Relaxed structures from a DFT study of Al(acac)(CH3) adsorbed on Rh(111)

They can include metastable forms and reference structures, such as a clean host or a free molecule. Learned potentials proposed many of the starting structures, and made any amorphous part.

A slab (AlC6H10O2Rh64), relaxed in rev-vdW-DF2 with the first 32 atoms held:
83
Lattice="10.7803 0 0 -5.3901 9.336 0 0 0 25" pbc="T T F"
Rh 0 1.556 6
Rh 2.695 1.556 6
Rh 5.39 1.556 6
Rh 8.085 1.556 6
Rh -1.347 3.89 6
Rh 1.347 3.89 6
Rh 4.043 3.89 6
Rh 6.738 3.89 6
Rh -2.695 6.224 6
Rh 0 6.224 6
Rh 2.695 6.224 6
Rh 5.39 6.224 6
Rh -4.043 8.558 6
Rh -1.348 8.558 6
Rh 1.348 8.558 6
Rh 4.043 8.558 6
Rh 1.347 0.778 8.2
Rh 4.043 0.778 8.2
Rh 6.738 0.778 8.2
Rh 9.433 0.778 8.2
Rh 0 3.112 8.2
Rh 2.695 3.112 8.2
Rh 5.39 3.112 8.2
Rh 8.085 3.112 8.2
Rh -1.347 5.446 8.2
Rh 1.347 5.446 8.2
Rh 4.043 5.446 8.2
Rh 6.738 5.446 8.2
Rh -2.695 7.78 8.2
Rh 0 7.78 8.2
Rh 2.695 7.78 8.2
Rh 5.39 7.78 8.2
Rh 5.389 0.003 10.346
Rh 8.088 0.001 10.354
Rh -1.34 2.346 10.368
Rh 1.34 2.34 10.362
Rh 4.034 2.334 10.36
Rh 6.737 2.341 10.354
Rh -2.697 4.685 10.376
Rh -0.009 4.684 10.373
Rh 2.682 4.672 10.364
Rh 5.384 4.671 10.357
Rh -4.034 6.998 10.38
Rh -1.358 6.993 10.376
Rh 1.321 6.996 10.377
Rh 4.036 7.003 10.364
Rh -5.359 9.325 10.398
Rh -2.687 9.328 10.402
Rh -0.01 1.577 12.537
Rh 5.401 1.588 12.52
Rh 8.085 1.566 12.526
Rh -1.355 3.88 12.523
Rh 1.336 3.907 12.538
Rh 4.018 3.885 12.528
Rh 6.72 3.875 12.511
Rh 2.668 6.225 12.528
Rh 5.324 6.211 12.512
Rh -1.272 8.591 12.508
Rh 1.387 8.588 12.507
Rh 4.026 8.57 12.527
Rh 2.683 1.589 12.581
Rh -4.084 8.557 12.605
Rh -2.759 6.187 12.699
Rh -0.035 6.273 12.712
O -0.889 8.351 14.602
Al 2.997 0.113 14.695
C -1.961 6.198 14.716
C -3.306 6.72 14.746
C -0.706 6.963 14.661
O -3.604 8.065 14.76
H 5.399 6.141 14.967
H -1.855 5.177 15.098
H 6.571 4.832 15.322
C 6.389 5.911 15.408
H 1.308 7.133 15.418
H 0.581 5.514 15.635
C 0.379 6.594 15.651
H 3.791 1.998 16.236
C 2.978 1.259 16.281
H 2.026 1.806 16.358
H 6.337 6.194 16.475
H 0.054 6.883 16.669
H 3.106 0.65 17.191

A slab (AlC6H10O2Rh64), relaxed in rev-vdW-DF2 with the first 32 atoms held:
83
Lattice="10.7803 0 0 -5.3901 9.336 0 0 0 25" pbc="T T F"
Rh 0 1.556 6
Rh 2.695 1.556 6
Rh 5.39 1.556 6
Rh 8.085 1.556 6
Rh -1.347 3.89 6
Rh 1.347 3.89 6
Rh 4.043 3.89 6
Rh 6.738 3.89 6
Rh -2.695 6.224 6
Rh 0 6.224 6
Rh 2.695 6.224 6
Rh 5.39 6.224 6
Rh -4.043 8.558 6
Rh -1.348 8.558 6
Rh 1.348 8.558 6
Rh 4.043 8.558 6
Rh 1.347 0.778 8.2
Rh 4.043 0.778 8.2
Rh 6.738 0.778 8.2
Rh 9.433 0.778 8.2
Rh 0 3.112 8.2
Rh 2.695 3.112 8.2
Rh 5.39 3.112 8.2
Rh 8.085 3.112 8.2
Rh -1.347 5.446 8.2
Rh 1.347 5.446 8.2
Rh 4.043 5.446 8.2
Rh 6.738 5.446 8.2
Rh -2.695 7.78 8.2
Rh 0 7.78 8.2
Rh 2.695 7.78 8.2
Rh 5.39 7.78 8.2
Rh 1.345 2.333 10.346
Rh 5.386 0.005 10.364
Rh 8.08 0.004 10.357
Rh -1.351 2.341 10.359
Rh 6.728 2.344 10.364
Rh 4.034 2.36 10.377
Rh 0.01 4.666 10.402
Rh 2.697 4.681 10.376
Rh 5.371 4.667 10.374
Rh 8.076 4.672 10.361
Rh -1.322 6.981 10.398
Rh 1.356 6.996 10.38
Rh 4.027 6.995 10.377
Rh 6.731 6.989 10.368
Rh -2.694 9.333 10.353
Rh 5.384 9.333 10.354
Rh -0.022 1.531 12.52
Rh 2.689 1.507 12.507
Rh 5.376 1.579 12.528
Rh 8.077 1.58 12.528
Rh 1.356 3.809 12.507
Rh 6.717 3.892 12.538
Rh -2.718 6.222 12.536
Rh 5.395 6.235 12.524
Rh -4.051 8.553 12.526
Rh -1.366 8.566 12.527
Rh 1.326 8.623 12.512
Rh 4.047 8.581 12.511
Rh -1.382 3.884 12.581
Rh -0.02 6.26 12.605
Rh 3.982 3.896 12.712
Rh 2.695 6.298 12.7
O 1.755 3.595 14.602
C 3.05 4.132 14.661
Al 0.055 4.35 14.697
C 3.085 5.6 14.718
C 1.961 6.505 14.747
O 0.647 6.09 14.76
H 1.422 8.59 14.973
H 4.022 6.018 15.1
H 3.144 8.233 15.324
H 3.914 2.302 15.416
C 2.119 7.848 15.411
H 4.945 3.744 15.642
C 3.91 3.375 15.652
H -1.133 2.707 16.256
C -0.958 3.793 16.276
H -1.937 4.293 16.31
H 1.853 7.75 16.479
H 3.494 3.507 16.669
H -0.405 4.042 17.196

A slab (AlC6H10O2Rh64), relaxed in rev-vdW-DF2 with the first 32 atoms held:
83
Lattice="10.7803 0 0 -5.3901 9.336 0 0 0 25" pbc="T T F"
Rh 0 1.556 6
Rh 2.695 1.556 6
Rh 5.39 1.556 6
Rh 8.085 1.556 6
Rh -1.347 3.89 6
Rh 1.347 3.89 6
Rh 4.043 3.89 6
Rh 6.738 3.89 6
Rh -2.695 6.224 6
Rh 0 6.224 6
Rh 2.695 6.224 6
Rh 5.39 6.224 6
Rh -4.043 8.558 6
Rh -1.348 8.558 6
Rh 1.348 8.558 6
Rh 4.043 8.558 6
Rh 1.347 0.778 8.2
Rh 4.043 0.778 8.2
Rh 6.738 0.778 8.2
Rh 9.433 0.778 8.2
Rh 0 3.112 8.2
Rh 2.695 3.112 8.2
Rh 5.39 3.112 8.2
Rh 8.085 3.112 8.2
Rh -1.347 5.446 8.2
Rh 1.347 5.446 8.2
Rh 4.043 5.446 8.2
Rh 6.738 5.446 8.2
Rh -2.695 7.78 8.2
Rh 0 7.78 8.2
Rh 2.695 7.78 8.2
Rh 5.39 7.78 8.2
Rh 2.688 0.005 10.339
Rh 10.767 0.004 10.355
Rh 1.339 2.34 10.362
Rh 4.037 2.334 10.356
Rh 6.734 2.335 10.361
Rh 9.423 2.342 10.364
Rh -2.696 4.671 10.363
Rh -0.004 4.688 10.389
Rh 2.686 4.669 10.358
Rh 5.388 4.669 10.361
Rh -4.033 7.001 10.369
Rh -1.346 7.001 10.373
Rh 1.321 6.991 10.391
Rh 4.03 7.004 10.364
Rh -0.004 9.332 10.384
Rh 2.666 9.326 10.397
Rh -0.011 1.562 12.527
Rh 2.673 1.568 12.528
Rh 8.087 1.574 12.533
Rh -1.358 3.885 12.526
Rh 1.349 3.876 12.524
Rh 4.046 3.88 12.524
Rh 6.727 3.895 12.531
Rh 2.735 6.206 12.516
Rh 5.394 6.225 12.523
Rh -4.065 8.573 12.517
Rh -1.409 8.585 12.505
Rh 4.057 8.568 12.528
Rh 5.378 1.578 12.568
Rh -2.706 6.237 12.555
Rh 1.376 8.561 12.596
Rh 0.014 6.224 12.785
Al 5.143 0.13 14.716
C 0.739 6.76 14.759
O 1.014 8.106 14.773
H 2.831 6.181 14.876
C -0.621 6.268 14.887
H -0.728 5.219 15.178
C -1.741 7.099 15.245
H 1.673 4.874 15.3
O -1.661 8.388 15.283
C 1.86 5.954 15.364
H -3.862 7.065 15.541
H -3.097 5.438 15.562
C -2.974 6.492 15.842
H 6.405 2.009 15.941
C 5.445 1.495 16.096
H 4.65 2.254 16.082
H 1.967 6.247 16.426
H -2.889 6.562 16.942
H 5.457 1.017 17.09

A slab (AlC6H10O2Rh64), relaxed in rev-vdW-DF2 with the first 32 atoms held:
83
Lattice="10.7803 0 0 -5.3901 9.336 0 0 0 25" pbc="T T F"
Rh 0 1.556 6
Rh 2.695 1.556 6
Rh 5.39 1.556 6
Rh 8.085 1.556 6
Rh -1.347 3.89 6
Rh 1.347 3.89 6
Rh 4.043 3.89 6
Rh 6.738 3.89 6
Rh -2.695 6.224 6
Rh 0 6.224 6
Rh 2.695 6.224 6
Rh 5.39 6.224 6
Rh -4.043 8.558 6
Rh -1.348 8.558 6
Rh 1.348 8.558 6
Rh 4.043 8.558 6
Rh 1.347 0.778 8.2
Rh 4.043 0.778 8.2
Rh 6.738 0.778 8.2
Rh 9.433 0.778 8.2
Rh 0 3.112 8.2
Rh 2.695 3.112 8.2
Rh 5.39 3.112 8.2
Rh 8.085 3.112 8.2
Rh -1.347 5.446 8.2
Rh 1.347 5.446 8.2
Rh 4.043 5.446 8.2
Rh 6.738 5.446 8.2
Rh -2.695 7.78 8.2
Rh 0 7.78 8.2
Rh 2.695 7.78 8.2
Rh 5.39 7.78 8.2
Rh 6.727 7.012 10.347
Rh 0.005 0.003 10.373
Rh -1.349 2.348 10.374
Rh 1.342 2.337 10.37
Rh 4.037 2.332 10.36
Rh 6.73 2.334 10.37
Rh -0.008 4.705 10.4
Rh 2.684 4.673 10.36
Rh 5.386 4.67 10.361
Rh 8.084 4.665 10.352
Rh -1.345 7.011 10.373
Rh 1.333 7.003 10.366
Rh 4.033 7.005 10.368
Rh -2.672 9.318 10.4
Rh -0.011 9.331 10.368
Rh 2.677 9.332 10.375
Rh -0.011 1.559 12.537
Rh 2.681 1.568 12.529
Rh 5.376 1.569 12.523
Rh 8.08 1.56 12.534
Rh -1.367 3.884 12.548
Rh 1.346 3.882 12.527
Rh 4.035 3.892 12.523
Rh 6.722 3.885 12.542
Rh -2.741 6.208 12.472
Rh 2.701 6.22 12.524
Rh 5.372 6.227 12.533
Rh -4.072 8.556 12.544
Rh 1.371 8.579 12.52
Rh 4.035 8.564 12.533
Rh -0.01 6.208 12.683
Rh -1.387 8.556 12.683
C -0.276 7.569 14.607
H 0.659 8.133 14.753
Al -2.908 5.977 14.935
C -0.148 6.136 14.893
C -1.484 8.353 14.894
H 2.018 6.208 15.134
H 4.98 0.898 15.158
O -1.208 5.408 15.248
H 3.197 1.004 15.327
H 1.285 4.575 15.274
O -2.614 7.745 15.257
C 4.081 0.379 15.526
C 1.144 5.645 15.498
H 6.417 4.052 15.812
H 5.511 5.579 15.86
C 6.5 5.128 16.036
H 4.165 0.249 16.62
H 1.082 5.754 16.596
H 6.746 5.238 17.105
